Relaxed structures from a DFT study of an O vacancy near the interface of amorphous Al2O3 on bixbyite In2O3(001)

They can include metastable forms and reference structures, such as a clean host or a free molecule. Learned potentials proposed many of the starting structures, and made any amorphous part.

A reaction's end (Al44H2In48O137), relaxed in r2SCAN:
231
Lattice="10.1571 0 0 0 10.1571 0 0 0 26.5713" pbc="T T T"
O 1.561 1.096 0
O 6.558 4.041 0.117
O 1.941 4.544 0.201
O 3.857 9.434 0.322
In 2.639 7.734 0.921
In 0.078 4.961 1.022
In 7.868 2.687 1.142
In 7.576 7.728 1.14
In 0.194 9.804 1.071
In 5.256 0.545 1.25
In 2.701 2.813 1.181
In 5.281 5.407 1.173
O 9.299 1.223 2.094
O 1.178 6.421 2.123
O 6.293 9.081 2.132
O 4.196 4.011 2.222
O 3.98 6.772 2.3
O 1.71 9.138 2.406
O 3.644 1.33 2.528
O 8.759 4.133 2.475
O 6.751 6.298 2.495
O 9.058 8.633 2.462
O 6.492 1.717 2.625
O 1.375 3.619 2.647
In 7.817 0.104 3.319
In 2.65 5.226 3.293
In 0.48 7.743 3.64
In 5.509 7.722 3.646
In 4.91 2.664 3.748
In 9.989 2.662 3.664
In 2.666 0.136 3.969
In 7.788 5.21 4.033
O 4.012 8.704 4.739
O 1.359 1.691 4.822
O 6.45 3.655 4.817
O 9.111 6.788 4.789
O 6.798 9.163 4.845
O 8.755 1.249 4.861
O 3.659 4.124 4.898
O 1.737 6.337 4.866
O 9.218 4.014 5.246
O 6.332 6.419 5.224
O 1.263 9.092 5.201
O 4.11 1.31 5.266
In 0.172 0.481 6.211
In 2.704 2.683 6.214
In 7.797 2.676 6.214
In 5.238 4.874 6.223
In 0.172 5.563 6.204
In 2.691 7.758 6.196
In 7.772 7.758 6.196
In 5.249 9.945 6.191
O 6.365 1.336 7.174
O 1.285 4.028 7.2
O 4.121 6.42 7.17
O 9.209 9.1 7.169
O 6.827 4.105 7.548
O 8.761 6.346 7.542
O 3.671 9.181 7.534
O 1.746 1.256 7.576
O 9.143 1.714 7.638
O 1.364 6.799 7.633
O 6.441 8.733 7.617
O 4.053 3.638 7.663
In 7.79 0.144 8.397
In 2.706 5.218 8.41
In 4.899 7.767 8.728
In 9.994 7.773 8.745
In 0.537 2.675 8.759
In 5.611 2.673 8.76
In 2.729 0.147 9.096
In 7.815 5.221 9.073
O 6.461 6.803 9.819
O 6.845 1.256 9.946
O 4.066 1.706 9.912
O 9.162 3.646 9.874
O 3.666 6.36 9.918
O 1.377 8.741 9.893
O 8.785 9.204 9.936
O 1.759 4.101 9.984
O 1.302 1.34 10.35
O 6.423 4.027 10.29
O 9.246 6.413 10.313
O 4.15 9.126 10.318
In 5.277 5.552 11.21
In 7.804 7.773 11.249
In 5.252 0.51 11.327
In 2.728 2.648 11.34
In 7.851 2.694 11.286
In 0.187 4.858 11.301
In 2.725 7.8 11.285
In 0.192 9.981 11.324
O 4.186 4.001 12.17
O 6.382 9.108 12.248
O 1.263 6.424 12.328
O 9.275 1.372 12.395
O 6.491 1.8 12.632
O 6.885 6.302 12.552
O 4.071 6.781 12.587
O 8.827 4.098 12.674
O 9.152 8.762 12.662
O 1.766 9.181 12.7
O 3.698 1.284 12.811
O 1.413 3.631 12.761
In 7.764 0.146 13.418
In 2.754 5.262 13.371
In 4.953 2.758 13.835
In 5.625 7.592 13.771
In 0.484 7.736 13.832
In 10.082 2.738 13.986
In 7.952 5.304 14.172
In 2.715 0.007 14.328
O 3.829 4.296 14.839
O 4.301 8.756 14.827
O 8.91 7.069 14.85
O 6.907 9.07 14.999
O 6.713 3.608 15.074
O 8.75 1.182 15.188
O 5.844 1.28 15.159
O 6.221 6.175 15.236
O 2.087 6.385 15.209
O 1.21 1.53 15.255
O 9.37 4.191 15.406
O 1.131 8.968 15.462
Al 5.323 9.874 15.729
H 3.586 0.61 15.794
Al 7.293 2.058 15.764
Al 8.024 8.121 15.968
Al 0.066 0.247 16.148
Al 6.039 4.785 16.256
Al 3.079 5.071 16.291
O 1.595 4.072 16.533
Al 1.668 7.414 16.669
Al 0.012 4.867 16.828
Al 1.848 2.33 16.925
O 9.133 9.15 16.921
H 3.498 2.152 16.952
O 4.628 4.318 17.184
O 0.102 6.608 17.244
O 7.486 4.9 17.384
O 7.075 7.643 17.361
O 7.285 2.114 17.524
O 5.627 9.91 17.454
O 0.613 1.176 17.619
O 2.94 6.337 17.592
O 1.402 8.635 18.004
O 9.715 4.047 18.449
Al 7.498 6.327 18.41
Al 9.812 8.207 18.371
Al 4.009 3.233 18.487
Al 7.963 3.491 18.456
Al 5.843 8.387 18.515
Al 6.426 0.878 18.659
O 2.244 2.96 18.697
O 4.142 8.217 18.982
O 4.915 1.849 19.34
Al 3.651 6.424 19.314
O 5.987 6.563 19.255
Al 2.546 8.815 19.311
Al 0.683 0.796 19.358
O 8.779 7.017 19.458
Al 0.96 3.697 19.616
O 6.753 9.463 19.573
O 9.678 9.59 19.648
O 6.84 3.97 19.696
O 4.124 4.609 19.679
O 2.381 0.336 19.8
O 7.613 1.503 19.979
O 2.095 7.318 20.126
O 0.169 2.24 20.286
Al 5.838 5.322 20.576
O 1.754 4.812 20.732
Al 8.14 9.929 20.656
Al 3.889 1.069 20.767
Al 6.441 2.612 20.894
O 4.308 6.379 21.178
Al 8.438 6.873 21.255
O 3.041 2.471 21.548
Al 3.569 4.267 21.496
Al 1.477 6.411 21.491
O 5.508 1.256 21.721
Al 9.271 2.329 21.739
O 7.196 5.752 21.685
O 5.386 3.971 21.766
O 7.788 8.454 21.796
O 3.694 9.515 21.765
O 9.93 6.229 21.989
O 9.068 0.586 22.065
O 7.731 3.032 22.072
Al 3.968 7.76 22.214
O 0.191 3.436 22.643
O 2.325 7.352 22.77
O 1.421 0.956 22.939
Al 1.887 2.834 22.959
Al 6.852 4.28 23.061
O 2.814 4.476 23.126
Al 2.879 0.01 23.185
Al 10.101 0.067 23.407
Al 9.902 5.027 23.396
Al 6.88 8.342 23.362
Al 5.67 1.217 23.471
O 5.166 7.788 23.524
O 0.069 8.56 23.934
O 6.839 10.058 24.001
O 4.048 0.938 24.108
O 6.116 2.761 24.149
O 8.366 4.72 24.123
O 6.055 5.426 24.15
O 7.904 7.401 24.42
O 0.856 5.863 24.508
Al 1.714 7.668 24.508
O 2.47 9.321 24.623
O 1.698 3 24.727
O 9.449 1.036 24.797
Al 4.818 6.405 24.915
Al 2.409 4.794 25.038
Al 7.443 5.808 25.253
Al 7.877 0.358 25.393
O 3.116 6.802 25.362
Al 9.406 7.785 25.388
Al 0.439 2.188 25.625
Al 5.314 3.248 25.635
O 4.2 4.631 25.602
Al 3.196 0.443 25.742
O 6.028 6.774 26.283
O 0.851 8.053 26.3
O 8.573 9.15 26.314
O 4.217 1.976 26.431
O 6.898 1.202 26.519
O 8.775 6.341 26.51
O 9.566 3.203 26.56

A reaction's end (Al44In48O137), relaxed in r2SCAN:
229
Lattice="10.1571 0 0 0 10.1571 0 0 0 26.5713" pbc="T T T"
O 6.511 4.074 0.079
O 1.961 4.517 0.263
O 3.886 9.482 0.316
In 2.677 7.785 0.956
In 7.877 2.712 1.108
In 0.089 4.968 1.094
In 7.613 7.767 1.148
In 0.214 9.847 1.065
In 5.292 0.578 1.239
In 2.71 2.794 1.24
In 5.358 5.447 1.261
O 9.312 1.257 2.065
O 1.209 6.454 2.119
O 6.311 9.106 2.117
O 4.215 4.033 2.208
O 4.013 6.798 2.318
O 1.727 9.179 2.389
O 3.667 1.339 2.525
O 8.739 4.143 2.464
O 6.805 6.346 2.511
O 9.084 8.673 2.452
O 6.51 1.752 2.596
O 1.367 3.649 2.666
In 7.826 0.13 3.317
In 2.667 5.25 3.311
In 0.483 7.763 3.645
In 9.982 2.672 3.677
In 5.525 7.761 3.667
In 4.924 2.675 3.756
In 2.673 0.15 3.982
In 7.793 5.22 4.056
O 4.003 8.72 4.741
O 1.356 1.694 4.807
O 6.452 3.669 4.815
O 9.11 6.804 4.78
O 6.796 9.187 4.838
O 8.751 1.262 4.852
O 3.662 4.131 4.888
O 1.731 6.35 4.862
O 9.211 4.02 5.241
O 6.321 6.43 5.22
O 1.255 9.101 5.19
O 4.112 1.326 5.258
In 0.161 0.48 6.211
In 2.691 2.689 6.209
In 7.783 2.681 6.221
In 5.226 4.887 6.23
In 0.164 5.57 6.204
In 2.677 7.766 6.202
In 7.762 7.768 6.195
In 5.235 9.956 6.2
O 6.345 1.343 7.185
O 1.266 4.026 7.189
O 4.103 6.424 7.178
O 9.193 9.102 7.17
O 6.798 4.102 7.549
O 8.737 6.338 7.533
O 3.655 9.188 7.532
O 1.728 1.26 7.562
O 9.117 1.708 7.63
O 1.347 6.798 7.631
O 6.424 8.731 7.613
O 4.027 3.639 7.66
In 7.763 0.144 8.395
In 2.682 5.215 8.404
In 0.507 2.676 8.741
In 4.877 7.769 8.724
In 9.956 7.76 8.732
In 5.572 2.67 8.76
In 2.697 0.144 9.085
In 7.781 5.215 9.065
O 6.42 6.791 9.83
O 4.036 1.698 9.936
O 9.121 3.635 9.861
O 3.639 6.341 9.938
O 1.333 8.735 9.869
O 8.724 9.19 9.946
O 6.801 1.233 9.973
O 1.728 4.104 9.982
O 1.266 1.337 10.34
O 6.379 4.017 10.301
O 9.197 6.415 10.32
O 4.109 9.108 10.325
In 5.234 5.55 11.215
In 2.666 7.765 11.243
In 7.737 7.755 11.246
In 5.216 0.484 11.322
In 2.686 2.649 11.316
In 7.797 2.679 11.266
In 0.143 4.854 11.266
In 0.134 9.968 11.267
O 4.151 3.999 12.188
O 1.214 6.387 12.348
O 6.296 9.084 12.322
O 9.244 1.352 12.391
O 8.77 4.09 12.647
O 6.789 6.322 12.595
O 3.993 6.812 12.649
O 6.471 1.768 12.704
O 9.087 8.736 12.668
O 1.674 9.13 12.654
O 1.376 3.602 12.761
O 3.654 1.27 12.864
In 7.755 0.112 13.385
In 2.713 5.23 13.362
In 4.926 2.755 13.823
In 5.5 7.634 13.816
In 0.406 7.704 13.797
In 10.015 2.729 13.901
In 7.868 5.29 14.116
In 2.619 10.136 14.197
O 3.719 4.193 14.851
O 8.87 6.997 14.883
O 4.2 9.011 14.992
O 6.688 3.604 15.082
O 6.904 9.037 15.051
O 8.75 1.143 15.217
O 2.143 6.369 15.246
O 5.718 1.315 15.345
O 1.331 1.451 15.295
O 6.089 6.183 15.278
O 9.293 4.131 15.372
O 1.11 8.938 15.456
Al 7.273 2.054 15.767
Al 5.483 9.832 15.83
Al 8.016 8.05 16.006
Al 0.016 0.156 16.146
Al 6.032 4.769 16.273
Al 3.026 5.021 16.276
O 1.497 4.059 16.473
Al 1.667 7.367 16.678
Al 1.56 2.348 16.846
Al 10.075 4.877 16.751
O 9.13 9.078 16.957
O 4.621 4.137 17.132
O 0.076 6.585 17.226
O 7.49 4.886 17.406
O 7.068 7.602 17.405
O 7.299 2.066 17.538
O 0.506 1.136 17.617
O 2.845 6.191 17.649
O 5.604 9.845 17.558
O 1.444 8.566 18.043
O 9.741 3.944 18.34
O 2.422 2.797 18.408
Al 7.977 3.447 18.444
Al 9.852 8.143 18.404
Al 7.579 6.312 18.452
Al 4.167 3.239 18.564
Al 5.839 8.288 18.634
Al 6.483 0.821 18.698
O 4.124 8.033 19.024
Al 0.707 0.71 19.347
O 4.959 1.8 19.328
Al 1.06 3.63 19.398
Al 3.323 6.248 19.418
O 6.177 6.599 19.415
Al 2.58 8.748 19.387
O 8.889 6.955 19.485
O 6.77 9.435 19.638
O 6.88 3.929 19.709
O 4.243 4.58 19.673
O 9.704 9.537 19.651
O 2.423 0.307 19.771
O 7.692 1.479 20.001
O 0.295 2.224 20.206
O 1.846 4.926 20.239
O 2.067 7.352 20.31
Al 5.924 5.34 20.625
Al 8.195 9.858 20.689
Al 3.929 1.032 20.775
Al 6.497 2.592 20.923
O 4.274 6.286 21.222
Al 8.564 6.805 21.295
Al 3.698 4.26 21.443
O 3.094 2.505 21.493
Al 9.282 2.299 21.619
O 5.538 1.251 21.717
O 7.304 5.689 21.732
Al 1.649 6.192 21.666
O 5.445 3.961 21.792
O 7.881 8.392 21.811
O 3.726 9.52 21.754
O 9.152 0.566 22.022
O 10.044 6.132 22.024
O 7.766 2.982 22.094
Al 3.987 7.746 22.209
O 0.158 3.422 22.527
O 2.491 4.7 22.677
Al 1.836 2.88 22.827
O 1.48 0.992 22.91
O 2.393 7.383 22.866
Al 6.936 4.254 23.103
Al 2.92 0.016 23.193
Al 0.002 0.091 23.405
Al 9.949 4.977 23.435
Al 6.937 8.312 23.366
Al 5.729 1.205 23.475
O 5.214 7.775 23.491
O 0.099 8.585 23.938
O 6.905 10.049 23.971
O 4.101 0.946 24.094
O 6.16 2.756 24.143
O 6.118 5.427 24.148
O 8.42 4.68 24.177
O 7.948 7.377 24.433
O 1.681 3.162 24.597
O 0.865 5.884 24.561
Al 1.75 7.729 24.557
O 2.484 9.382 24.646
O 9.499 1.085 24.768
Al 4.829 6.373 24.899
Al 2.338 4.893 25.167
O 4.117 4.599 25.288
Al 7.471 5.795 25.291
Al 7.933 0.382 25.374
O 3.134 6.823 25.437
Al 9.44 7.788 25.396
Al 0.484 2.274 25.579
Al 5.279 3.286 25.575
Al 3.233 0.498 25.746
O 6.017 6.751 26.28
O 0.88 8.085 26.301
O 8.61 9.172 26.293
O 4.229 2.025 26.413
O 1.604 1.186 26.515
O 6.933 1.216 26.485
O 9.592 3.253 26.536
O 8.793 6.357 26.538

A reaction's end (Al44H2In48O137), relaxed in HSE06:
231
Lattice="10.1571 0 0 0 10.1571 0 0 0 26.5713" pbc="T T T"
O 6.461 4.031 0.136
O 1.942 4.488 0.261
O 3.873 9.491 0.335
In 2.673 7.791 0.97
In 7.866 2.703 1.121
In 0.089 4.95 1.11
In 0.209 9.853 1.087
In 5.288 0.572 1.248
In 7.624 7.768 1.167
In 2.713 2.792 1.257
In 5.364 5.445 1.282
O 9.305 1.256 2.082
O 1.202 6.444 2.126
O 6.314 9.099 2.121
O 4.201 4.042 2.227
O 4.01 6.796 2.319
O 1.718 9.177 2.398
O 3.665 1.339 2.536
O 8.736 4.138 2.472
O 6.806 6.349 2.52
O 9.084 8.677 2.467
O 6.499 1.737 2.608
O 1.363 3.644 2.676
In 7.82 0.131 3.33
In 2.662 5.246 3.321
In 9.982 2.669 3.688
In 0.482 7.756 3.652
In 5.525 7.763 3.674
In 4.92 2.675 3.764
In 2.673 0.148 3.992
In 7.793 5.217 4.064
O 4.004 8.719 4.744
O 1.356 1.687 4.815
O 6.449 3.668 4.818
O 9.11 6.797 4.786
O 6.792 9.183 4.843
O 8.753 1.263 4.857
O 3.662 4.126 4.897
O 1.728 6.349 4.865
O 9.208 4.019 5.244
O 6.322 6.427 5.22
O 1.257 9.098 5.191
O 4.11 1.324 5.262
In 0.161 0.476 6.215
In 2.692 2.685 6.216
In 7.781 2.68 6.225
In 5.224 4.886 6.233
In 0.163 5.566 6.209
In 2.677 7.764 6.205
In 7.761 7.765 6.198
In 5.234 9.956 6.205
O 6.347 1.341 7.188
O 1.268 4.025 7.193
O 4.1 6.421 7.18
O 9.19 9.101 7.17
O 6.795 4.1 7.549
O 8.738 6.338 7.535
O 3.657 9.184 7.534
O 1.725 1.259 7.566
O 9.118 1.705 7.628
O 1.346 6.793 7.628
O 6.422 8.732 7.611
O 4.028 3.639 7.663
In 7.763 0.143 8.392
In 2.682 5.213 8.405
In 0.504 2.675 8.741
In 4.878 7.766 8.721
In 9.957 7.758 8.729
In 5.571 2.669 8.759
In 2.696 0.141 9.084
In 7.78 5.214 9.062
O 6.418 6.787 9.828
O 4.037 1.693 9.943
O 9.122 3.638 9.863
O 3.642 6.338 9.936
O 1.333 8.733 9.867
O 8.724 9.186 9.94
O 6.802 1.236 9.967
O 1.722 4.103 9.983
O 1.268 1.336 10.337
O 6.379 4.017 10.296
O 9.196 6.414 10.317
O 4.106 9.105 10.321
In 5.234 5.547 11.209
In 2.666 7.759 11.236
In 7.736 7.752 11.238
In 5.22 0.478 11.31
In 2.683 2.652 11.312
In 7.796 2.681 11.26
In 0.143 4.857 11.265
In 0.13 9.971 11.254
O 4.149 4 12.187
O 6.3 9.086 12.317
O 9.241 1.353 12.391
O 1.216 6.381 12.363
O 8.771 4.091 12.645
O 6.786 6.321 12.591
O 3.991 6.807 12.648
O 1.667 9.125 12.639
O 6.47 1.763 12.69
O 9.082 8.744 12.655
O 1.377 3.603 12.762
O 3.65 1.273 12.876
In 7.754 0.114 13.374
In 2.718 5.226 13.368
In 4.933 2.751 13.804
In 5.504 7.627 13.803
In 0.392 7.713 13.777
In 10.016 2.728 13.891
In 7.864 5.284 14.111
In 2.611 10.12 14.174
O 3.735 4.186 14.851
O 8.874 6.986 14.864
O 4.215 9.032 14.967
O 6.916 9.018 15.036
O 6.681 3.597 15.081
O 8.738 1.133 15.211
O 5.733 1.306 15.336
O 1.295 1.439 15.269
O 6.093 6.175 15.27
O 2.161 6.347 15.262
O 9.285 4.113 15.367
O 1.115 8.927 15.436
Al 7.278 2.053 15.768
Al 5.512 9.818 15.815
Al 8.025 8.032 15.996
Al 0.021 0.15 16.125
Al 6.015 4.761 16.264
Al 3.024 5.002 16.28
O 1.499 4.027 16.452
H 3.66 1.402 16.557
Al 10.078 4.851 16.74
Al 1.658 7.33 16.684
Al 1.583 2.321 16.84
O 9.141 9.066 16.937
H 3.409 0.986 17.135
O 4.608 4.122 17.138
O 0.063 6.562 17.211
O 7.466 4.882 17.407
O 7.077 7.599 17.403
O 7.296 2.063 17.542
O 5.619 9.837 17.547
O 0.539 1.108 17.605
O 2.83 6.163 17.663
O 1.441 8.537 18.041
O 9.727 3.944 18.334
O 2.39 2.829 18.432
Al 7.962 3.453 18.439
Al 7.579 6.31 18.449
Al 9.844 8.146 18.394
Al 4.143 3.246 18.581
Al 5.842 8.285 18.631
Al 6.475 0.822 18.703
O 4.122 8.029 19.011
Al 0.704 0.714 19.344
O 4.937 1.795 19.323
Al 1.044 3.641 19.403
Al 3.312 6.241 19.427
O 6.18 6.6 19.413
Al 2.578 8.739 19.383
O 8.888 6.957 19.48
O 6.765 9.436 19.635
O 9.699 9.543 19.637
O 6.879 3.924 19.716
O 4.242 4.585 19.683
O 2.422 0.3 19.757
O 7.677 1.474 20.014
O 0.278 2.226 20.197
O 1.837 4.937 20.241
O 2.078 7.357 20.324
Al 5.923 5.343 20.628
Al 8.194 9.86 20.684
Al 3.921 1.037 20.784
Al 6.494 2.597 20.934
O 4.271 6.289 21.224
Al 8.562 6.809 21.292
Al 3.696 4.263 21.448
O 3.087 2.509 21.495
Al 9.274 2.297 21.619
O 5.525 1.264 21.723
O 7.305 5.692 21.729
Al 1.652 6.194 21.674
O 5.444 3.969 21.797
O 7.878 8.396 21.808
O 3.716 9.529 21.761
O 9.158 0.563 22.019
O 10.044 6.14 22.024
O 7.76 2.979 22.108
Al 3.98 7.749 22.212
O 0.149 3.428 22.516
O 2.483 4.699 22.672
Al 1.825 2.885 22.826
O 1.48 0.998 22.919
O 2.395 7.383 22.876
Al 6.937 4.26 23.112
Al 2.921 0.024 23.203
Al 0.001 0.1 23.413
Al 9.957 4.984 23.432
Al 6.93 8.331 23.362
Al 5.722 1.22 23.482
O 5.215 7.78 23.483
O 0.106 8.597 23.952
O 6.901 10.064 23.973
O 4.099 0.952 24.105
O 6.152 2.767 24.157
O 8.422 4.709 24.174
O 6.123 5.436 24.157
O 7.948 7.418 24.436
O 1.657 3.17 24.591
O 0.874 5.886 24.559
Al 1.756 7.731 24.568
O 2.489 9.385 24.653
O 9.493 1.091 24.772
Al 4.825 6.362 24.914
Al 2.328 4.888 25.174
O 4.107 4.598 25.277
Al 7.48 5.847 25.269
Al 7.93 0.385 25.381
Al 9.445 7.814 25.409
O 3.135 6.824 25.456
Al 0.476 2.282 25.591
Al 5.263 3.283 25.591
Al 3.224 0.501 25.759
O 6.02 6.734 26.288
O 0.886 8.094 26.311
O 8.617 9.186 26.312
O 4.213 2.021 26.424
O 1.592 1.192 26.526
O 6.93 1.205 26.5
O 9.575 3.249 26.55
O 8.79 6.378 26.536

A reaction's end (Al44H2In48O137), relaxed in HSE06:
231
Lattice="10.1571 0 0 0 10.1571 0 0 0 26.5713" pbc="T T T"
O 6.421 3.998 0.172
O 1.919 4.488 0.252
O 3.852 9.494 0.356
In 2.665 7.779 0.951
In 7.849 2.691 1.123
In 0.066 4.955 1.081
In 0.197 9.837 1.075
In 5.275 0.572 1.25
In 2.695 2.792 1.242
In 7.597 7.762 1.152
In 5.34 5.44 1.274
O 9.3 1.24 2.103
O 1.186 6.426 2.14
O 6.3 9.095 2.139
O 4.181 4.043 2.242
O 3.995 6.794 2.333
O 1.705 9.167 2.415
O 8.733 4.127 2.485
O 6.79 6.339 2.531
O 9.067 8.661 2.479
O 3.655 1.341 2.554
O 6.49 1.726 2.633
O 1.365 3.628 2.688
In 7.818 0.121 3.33
In 2.648 5.238 3.319
In 0.481 7.753 3.65
In 9.98 2.66 3.684
In 5.526 7.753 3.674
In 4.912 2.676 3.765
In 2.672 0.141 3.992
In 7.797 5.213 4.064
O 1.358 1.686 4.838
O 6.453 3.662 4.834
O 9.119 6.789 4.806
O 4.014 8.714 4.756
O 8.756 1.256 4.872
O 3.664 4.124 4.913
O 1.734 6.347 4.88
O 6.801 9.172 4.858
O 6.336 6.421 5.238
O 1.266 9.094 5.208
O 4.115 1.317 5.277
O 9.216 4.018 5.26
In 0.173 0.478 6.225
In 2.704 2.683 6.226
In 7.798 2.676 6.235
In 5.241 4.875 6.24
In 0.176 5.563 6.224
In 2.688 7.76 6.214
In 7.776 7.759 6.21
In 5.247 9.95 6.209
O 6.37 1.333 7.186
O 1.288 4.024 7.213
O 4.117 6.416 7.18
O 9.208 9.096 7.176
O 3.672 9.179 7.536
O 1.746 1.256 7.586
O 9.146 1.702 7.644
O 6.825 4.1 7.567
O 8.758 6.339 7.558
O 1.361 6.787 7.646
O 6.439 8.729 7.619
O 4.057 3.637 7.666
In 7.79 0.133 8.403
In 2.709 5.206 8.419
In 4.906 7.75 8.731
In 0.539 2.664 8.775
In 5.606 2.669 8.772
In 9.978 7.756 8.758
In 2.729 0.149 9.104
In 7.813 5.213 9.099
O 6.461 6.79 9.839
O 6.839 1.242 9.944
O 4.069 1.707 9.924
O 9.163 3.64 9.874
O 3.68 6.334 9.926
O 1.368 8.739 9.873
O 8.762 9.172 9.938
O 1.77 4.074 9.99
O 6.406 4.016 10.308
O 9.241 6.399 10.338
O 4.144 9.103 10.283
O 1.305 1.331 10.365
In 5.272 5.554 11.246
In 5.257 0.453 11.308
In 7.835 2.676 11.279
In 0.225 4.85 11.302
In 7.786 7.747 11.294
In 2.712 7.777 11.252
In 0.171 9.957 11.304
In 2.744 2.647 11.37
O 4.171 4.042 12.263
O 1.336 6.379 12.302
O 6.363 9.079 12.289
O 9.248 1.348 12.358
O 6.475 1.757 12.63
O 8.856 4.069 12.632
O 6.827 6.281 12.588
O 4.065 6.867 12.603
O 3.682 1.138 12.712
O 9.146 8.755 12.658
O 1.728 9.126 12.662
O 1.457 3.641 12.804
In 7.763 0.119 13.434
In 2.836 5.28 13.472
In 4.943 2.613 13.85
In 0.517 7.682 13.8
In 10.088 2.678 13.912
In 5.549 7.589 13.861
In 7.984 5.254 14.118
In 2.654 0.007 14.242
H 3.488 2.98 14.741
O 9.005 6.966 14.749
O 4.284 9.06 14.92
O 6.633 3.681 15.001
O 6.936 8.994 14.998
O 1.192 1.364 15.08
O 4.281 5.4 15.069
O 8.735 1.167 15.153
O 5.94 1.266 15.243
O 1.852 6.3 15.193
O 6.59 6.412 15.344
O 9.288 4.013 15.393
O 1.192 8.917 15.458
Al 7.348 2.176 15.757
Al 5.563 9.851 15.819
Al 7.937 7.828 15.91
Al 0.009 0.129 16.081
Al 5.819 4.925 16.055
O 1.647 3.93 16.334
Al 3.073 5.072 16.337
H 3.298 1.332 16.55
Al 1.894 2.152 16.745
Al 0.054 4.786 16.685
Al 1.539 7.351 16.661
O 9.119 8.993 16.799
O 4.54 4.076 17.07
O 10.156 6.509 17.184
O 7.324 4.917 17.364
O 0.602 1.096 17.501
O 7.321 2.098 17.533
O 7.096 7.684 17.475
O 5.629 9.877 17.544
O 2.758 6.224 17.643
O 1.342 8.515 18.056
O 9.726 3.975 18.283
Al 9.731 8.156 18.339
Al 7.93 3.551 18.361
Al 7.513 6.305 18.434
O 2.365 2.845 18.476
Al 4.107 3.222 18.531
Al 5.823 8.325 18.645
Al 6.475 0.856 18.695
O 4.089 8.043 18.983
Al 0.68 0.722 19.247
O 4.954 1.832 19.349
Al 2.525 8.736 19.343
Al 1.019 3.627 19.371
Al 3.321 6.269 19.408
O 6.139 6.625 19.434
O 8.841 6.946 19.473
O 4.232 4.597 19.629
O 9.618 9.578 19.562
O 6.906 3.949 19.722
O 6.697 9.475 19.675
O 2.382 0.286 19.759
O 7.664 1.476 20.048
O 0.23 2.212 20.147
O 1.831 4.904 20.27
O 2.076 7.354 20.322
Al 5.89 5.332 20.61
Al 8.16 9.866 20.671
Al 3.882 1.036 20.761
Al 6.442 2.598 20.908
O 4.231 6.278 21.215
Al 8.522 6.796 21.268
Al 3.624 4.265 21.394
Al 9.199 2.282 21.54
O 3.043 2.499 21.492
O 5.477 1.265 21.729
Al 1.623 6.189 21.651
O 5.39 3.967 21.774
O 7.258 5.695 21.75
O 7.857 8.388 21.805
O 3.695 9.523 21.776
O 9.133 0.554 22.013
O 10.013 6.137 22.013
O 7.705 2.966 22.111
Al 3.943 7.743 22.192
O 0.098 3.402 22.482
O 2.448 4.687 22.695
Al 1.776 2.873 22.799
O 1.457 0.99 22.947
O 2.367 7.366 22.878
Al 6.903 4.261 23.088
Al 2.904 0.024 23.207
Al 6.902 8.32 23.343
Al 10.127 0.102 23.398
Al 9.935 4.965 23.401
Al 5.694 1.221 23.471
O 5.185 7.751 23.482
O 0.089 8.601 23.966
O 6.864 10.05 23.98
O 4.079 0.946 24.128
O 6.128 2.756 24.171
O 8.405 4.706 24.166
O 6.098 5.409 24.185
O 7.919 7.423 24.444
O 1.603 3.164 24.582
O 0.834 5.886 24.566
Al 1.737 7.726 24.554
O 2.478 9.373 24.662
O 9.461 1.071 24.785
Al 4.801 6.369 24.902
Al 2.29 4.864 25.14
Al 7.472 5.845 25.245
O 4.073 4.602 25.295
Al 7.898 0.363 25.377
Al 9.429 7.805 25.4
O 3.116 6.837 25.473
Al 0.442 2.264 25.581
Al 5.234 3.289 25.584
Al 3.209 0.491 25.755
O 6.004 6.732 26.3
O 0.86 8.095 26.336
O 8.593 9.169 26.323
O 4.195 2.018 26.441
O 1.569 1.187 26.536
O 6.925 1.173 26.532
O 8.772 6.364 26.54
O 9.556 3.23 26.567
